Relaxed structures: I41/amd Sn(110) on Pm-3m PrHg(111)

12 cells of Sn(110) on 6 of PrHg(111), with [001] along [1-21]; the film is strained by −1.7% and −1.9% in the plane and +1.5% along its normal. The learned potential PET-MAD placed the film on the substrate, for up to three pairs of terminations. DFT then relaxed up to 6 Å on each side of the interface, with the rest of the substrate held and the rest of the film rigid, and the same atoms of each slab alone.

The interface (Hg36Pr36Sn72), relaxed in r2SCAN+rVV10:
144
Lattice="0 9.3696 0 -16.2286 0 0 0 0 38.4" pbc="T T F"
Hg -10.826 3.113 6.968
Hg -5.416 3.113 6.968
Hg -0.007 3.113 6.968
Hg -13.53 7.798 6.968
Hg -8.121 7.798 6.968
Hg -2.712 7.798 6.968
Pr -13.53 1.552 7.852
Pr -8.121 1.552 7.852
Pr -2.711 1.552 7.852
Pr -10.825 6.237 7.852
Pr -5.416 6.237 7.852
Pr -0.006 6.237 7.852
Hg -13.53 4.677 8.916
Hg -8.121 4.677 8.916
Hg -2.711 4.677 8.916
Hg -10.825 9.361 8.916
Hg -5.416 9.361 8.916
Hg -0.006 9.361 8.916
Pr -10.825 3.119 10.167
Pr -5.415 3.119 10.167
Pr -0.006 3.119 10.167
Pr -13.53 7.804 10.167
Pr -8.12 7.804 10.167
Pr -2.711 7.804 10.167
Hg -13.526 1.562 11.225
Hg -8.117 1.562 11.225
Hg -2.707 1.562 11.225
Hg -10.821 6.247 11.225
Hg -5.412 6.247 11.225
Hg -0.002 6.247 11.225
Pr -10.819 0 12.419
Pr -5.41 0 12.419
Pr 0 0 12.419
Pr -13.524 4.685 12.419
Pr -8.114 4.685 12.419
Pr -2.705 4.685 12.419
Hg -10.819 3.123 13.523
Hg -5.41 3.123 13.523
Hg 0 3.123 13.523
Hg -13.524 7.808 13.523
Hg -8.114 7.808 13.523
Hg -2.705 7.808 13.523
Pr -13.474 1.56 14.544
Pr -2.714 1.599 14.515
Pr -5.378 6.173 14.49
Pr -10.781 6.299 14.481
Pr -0.05 6.313 14.511
Pr -8.19 1.542 14.563
Hg -5.396 9.262 15.413
Hg -0.069 0.139 15.745
Hg -13.356 4.679 15.731
Hg -8.035 4.782 15.78
Hg -2.805 4.721 15.903
Hg -10.898 9.366 15.896
Pr -16.155 3.318 16.576
Pr -13.674 7.849 16.829
Pr -5.449 2.873 16.877
Pr -10.651 3.196 16.899
Pr -8.239 7.808 17.025
Pr -2.712 7.908 17.021
Hg -5.498 6.013 17.572
Hg -10.984 6.37 17.579
Hg -2.516 1.706 17.742
Hg -13.46 1.823 17.683
Hg -0.002 6.254 17.718
Hg -8.232 1.66 17.902
Sn -5.661 9.206 18.294
Pr -16.013 0.56 19.284
Pr -3.099 4.619 19.347
Sn -15.796 3.936 19.607
Pr -11.644 9.263 19.586
Pr -7.631 4.6 19.678
Pr -12.641 4.759 19.765
Sn -1.33 7.222 20.098
Sn -5.555 2.331 20.23
Sn -14.255 7.469 20.228
Sn -8.283 9.111 20.208
Sn -9.854 6.655 20.293
Sn -10.059 2.547 20.402
Sn -5.579 7.03 20.377
Pr -3.437 0.066 20.482
Sn -13.662 2.035 21.015
Sn -1.579 2.478 21.195
Sn -4.804 4.547 22.327
Sn -14.773 5.248 22.3
Sn -1.552 5.189 22.311
Sn -7.737 2.65 22.476
Sn -11.819 7.23 22.468
Sn -15.906 8.261 22.657
Sn -11.751 3.972 22.818
Sn -7.771 5.853 22.751
Sn -11.678 0.848 22.875
Sn -15.676 1.884 23.098
Sn -3.854 7.551 23.069
Sn -7.83 8.956 23.108
Sn -3.905 1.499 23.203
Sn -5.778 3.098 24.931
Sn -9.653 4.714 24.882
Sn -13.793 6.6 24.919
Sn -9.917 7.781 24.906
Sn -13.725 0.257 24.982
Sn -9.734 1.675 24.966
Sn -13.736 3.443 25.004
Sn -5.716 6.223 24.966
Sn -1.601 7.777 24.983
Sn -5.703 9.333 25.046
Sn -1.665 1.523 25.056
Sn -1.699 4.614 25.167
Sn -15.814 0.963 27.073
Sn -7.7 0.963 27.073
Sn -11.757 2.524 27.073
Sn -3.643 2.524 27.073
Sn -15.814 4.086 27.073
Sn -7.7 4.086 27.073
Sn -11.757 5.647 27.073
Sn -3.643 5.647 27.073
Sn -15.814 7.209 27.073
Sn -7.7 7.209 27.073
Sn -11.757 8.771 27.073
Sn -3.643 8.771 27.073
Sn -9.723 0.163 29.232
Sn -1.608 0.163 29.232
Sn -13.78 1.724 29.232
Sn -5.665 1.724 29.232
Sn -9.723 3.286 29.232
Sn -1.608 3.286 29.232
Sn -13.78 4.848 29.232
Sn -5.665 4.848 29.232
Sn -9.723 6.409 29.232
Sn -1.608 6.409 29.232
Sn -13.78 7.971 29.232
Sn -5.665 7.971 29.232
Sn -11.744 0.97 31.262
Sn -3.629 0.97 31.262
Sn -15.801 2.532 31.262
Sn -7.686 2.532 31.262
Sn -11.744 4.093 31.262
Sn -3.629 4.093 31.262
Sn -15.801 5.655 31.262
Sn -7.686 5.655 31.262
Sn -11.744 7.217 31.262
Sn -3.629 7.217 31.262
Sn -15.801 8.778 31.262
Sn -7.686 8.778 31.262

The strained slab of I41/amd Sn(110) alone (Sn72), relaxed in r2SCAN+rVV10:
72
Lattice="0 9.3696 0 -16.2286 0 0 0 0 24" pbc="T T F"
Sn -9.521 0.637 6.78
Sn -1.407 0.635 6.779
Sn -13.578 2.197 6.78
Sn -5.464 2.199 6.779
Sn -9.522 3.76 6.78
Sn -1.408 3.759 6.781
Sn -13.578 5.321 6.781
Sn -5.464 5.322 6.779
Sn -9.522 6.883 6.78
Sn -1.409 6.881 6.78
Sn -13.578 8.444 6.78
Sn -5.464 8.445 6.779
Sn -11.706 0.723 8.79
Sn -3.592 0.728 8.789
Sn -15.764 2.286 8.79
Sn -7.649 2.288 8.789
Sn -11.706 3.846 8.79
Sn -3.593 3.851 8.79
Sn -15.765 5.409 8.79
Sn -7.65 5.411 8.789
Sn -11.706 6.97 8.79
Sn -3.594 6.974 8.79
Sn -15.764 8.532 8.789
Sn -7.649 8.534 8.789
Sn -13.802 0.494 10.933
Sn -5.687 0.493 10.932
Sn -9.744 2.058 10.933
Sn -1.63 2.053 10.933
Sn -13.802 3.617 10.933
Sn -5.688 3.616 10.933
Sn -9.744 5.181 10.933
Sn -1.63 5.177 10.933
Sn -13.802 6.74 10.933
Sn -5.688 6.739 10.933
Sn -9.744 8.304 10.933
Sn -1.63 8.3 10.933
Sn -15.95 0.819 13.018
Sn -7.835 0.819 13.018
Sn -11.893 2.38 13.018
Sn -3.778 2.38 13.018
Sn -15.95 3.942 13.018
Sn -7.835 3.942 13.018
Sn -11.893 5.503 13.018
Sn -3.778 5.503 13.018
Sn -15.95 7.065 13.018
Sn -7.835 7.065 13.018
Sn -11.893 8.627 13.018
Sn -3.778 8.627 13.018
Sn -9.858 0.019 15.177
Sn -1.744 0.019 15.177
Sn -13.915 1.58 15.177
Sn -5.801 1.58 15.177
Sn -9.858 3.142 15.177
Sn -1.744 3.142 15.177
Sn -13.915 4.704 15.177
Sn -5.801 4.704 15.177
Sn -9.858 6.265 15.177
Sn -1.744 6.265 15.177
Sn -13.915 7.827 15.177
Sn -5.801 7.827 15.177
Sn -11.879 0.826 17.208
Sn -3.765 0.826 17.208
Sn -15.936 2.388 17.208
Sn -7.822 2.388 17.208
Sn -11.879 3.949 17.208
Sn -3.765 3.949 17.208
Sn -15.936 5.511 17.208
Sn -7.822 5.511 17.208
Sn -11.879 7.073 17.208
Sn -3.765 7.073 17.208
Sn -15.936 8.634 17.208
Sn -7.822 8.634 17.208

The interface (Hg36Pr36Sn72), relaxed in r2SCAN+rVV10:
144
Lattice="0 9.3696 0 -16.2286 0 0 0 0 38.4" pbc="T T F"
Pr -13.531 4.67 6.856
Pr -8.122 4.67 6.856
Pr -2.712 4.67 6.856
Pr -10.827 9.354 6.856
Pr -5.417 9.354 6.856
Pr -0.007 9.354 6.856
Hg -10.827 3.11 7.698
Hg -5.418 3.11 7.698
Hg -0.008 3.11 7.698
Hg -13.532 7.795 7.698
Hg -8.123 7.795 7.698
Hg -2.713 7.795 7.698
Pr -13.529 1.555 9.003
Pr -8.12 1.555 9.003
Pr -2.71 1.555 9.003
Pr -10.824 6.24 9.003
Pr -5.415 6.24 9.003
Pr -0.005 6.24 9.003
Hg -10.82 -0.001 10.078
Hg -5.41 -0.001 10.078
Hg -0.001 -0.001 10.078
Hg -13.525 4.684 10.078
Hg -8.115 4.684 10.078
Hg -2.706 4.684 10.078
Pr -10.82 3.122 11.322
Pr -5.411 3.122 11.322
Pr -0.001 3.122 11.322
Pr -13.525 7.806 11.322
Pr -8.115 7.806 11.322
Pr -2.706 7.806 11.322
Hg -13.524 1.562 12.451
Hg -8.114 1.562 12.451
Hg -2.705 1.562 12.451
Hg -10.819 6.246 12.451
Hg -5.41 6.246 12.451
Hg 0 6.246 12.451
Pr -10.819 0 13.555
Pr -5.41 0 13.555
Pr 0 0 13.555
Pr -13.524 4.685 13.555
Pr -8.114 4.685 13.555
Pr -2.705 4.685 13.555
Hg -13.485 7.838 14.524
Hg -10.852 3.115 14.721
Hg -5.461 3.238 14.682
Hg -8.345 7.632 14.824
Hg -2.571 7.82 14.824
Hg -16.173 3.097 14.961
Pr -8.016 1.324 15.615
Pr -5.364 6.41 15.576
Pr -2.855 1.654 15.717
Pr -16.037 6.31 15.846
Pr -11.076 6.227 16.01
Pr -13.451 1.277 16.062
Hg -0.22 0.185 16.555
Hg -2.588 4.786 16.656
Hg -13.655 4.427 16.833
Hg -8.177 5.193 16.82
Hg -5.312 0.002 16.875
Hg -10.668 9.205 16.996
Pr -10.028 2.859 18.066
Pr -5.803 3.482 18.067
Pr -2.552 7.863 18.374
Hg -5.807 6.805 18.532
Pr -0.242 2.931 18.604
Hg -7.607 0.713 18.729
Hg -3.418 1.599 18.897
Hg -12.975 2.384 18.978
Hg -15.886 6.101 18.981
Hg -11.684 5.534 19.09
Sn -15.507 9.031 19.126
Sn -3.164 4.779 19.521
Pr -12.5 8.587 19.909
Pr -8.791 6.758 19.97
Sn -9.736 0.689 20.797
Sn -14.005 4.796 20.785
Sn -5.815 8.317 20.934
Sn -1.72 0.354 20.952
Sn -5.717 1.866 20.961
Sn -6.028 4.921 21.002
Sn -9.713 3.733 21.143
Sn -14.643 1.748 21.344
Sn -1.665 6.648 21.371
Sn -1.628 3.302 21.618
Sn -11.182 6.977 22.511
Sn -14.352 7.535 22.451
Sn -12.043 0.953 22.879
Sn -8.008 8.748 22.938
Sn -11.998 4.045 22.99
Sn -7.881 2.421 23.132
Sn -3.986 4.391 23.136
Sn -8.106 5.638 23.087
Sn -3.942 7.471 23.117
Sn -3.897 1.202 23.191
Sn -15.969 4.995 23.154
Sn -0.076 0.271 23.43
Sn -10.017 1.769 25.146
Sn -10.07 8.072 25.089
Sn -5.977 0.215 25.204
Sn -13.902 0.546 25.202
Sn -1.851 1.998 25.19
Sn -5.932 3.354 25.223
Sn -14.004 3.617 25.192
Sn -10.032 4.857 25.22
Sn -5.949 6.475 25.159
Sn -1.899 8.066 25.241
Sn -1.867 5.042 25.256
Sn -13.962 6.757 25.3
Sn -16.083 1.038 27.285
Sn -7.968 1.038 27.285
Sn -12.026 2.6 27.285
Sn -3.911 2.6 27.285
Sn -16.083 4.161 27.285
Sn -7.968 4.161 27.285
Sn -12.026 5.723 27.285
Sn -3.911 5.723 27.285
Sn -16.083 7.285 27.285
Sn -7.968 7.285 27.285
Sn -12.026 8.846 27.285
Sn -3.911 8.846 27.285
Sn -9.991 0.238 29.444
Sn -1.877 0.238 29.444
Sn -14.048 1.8 29.444
Sn -5.934 1.8 29.444
Sn -9.991 3.362 29.444
Sn -1.877 3.362 29.444
Sn -14.048 4.923 29.444
Sn -5.934 4.923 29.444
Sn -9.991 6.485 29.444
Sn -1.877 6.485 29.444
Sn -14.048 8.046 29.444
Sn -5.934 8.046 29.444
Sn -12.012 1.046 31.474
Sn -3.898 1.046 31.474
Sn -16.069 2.607 31.474
Sn -7.955 2.607 31.474
Sn -12.012 4.169 31.474
Sn -3.898 4.169 31.474
Sn -16.069 5.731 31.474
Sn -7.955 5.731 31.474
Sn -12.012 7.292 31.474
Sn -3.898 7.292 31.474
Sn -16.069 8.854 31.474
Sn -7.955 8.854 31.474
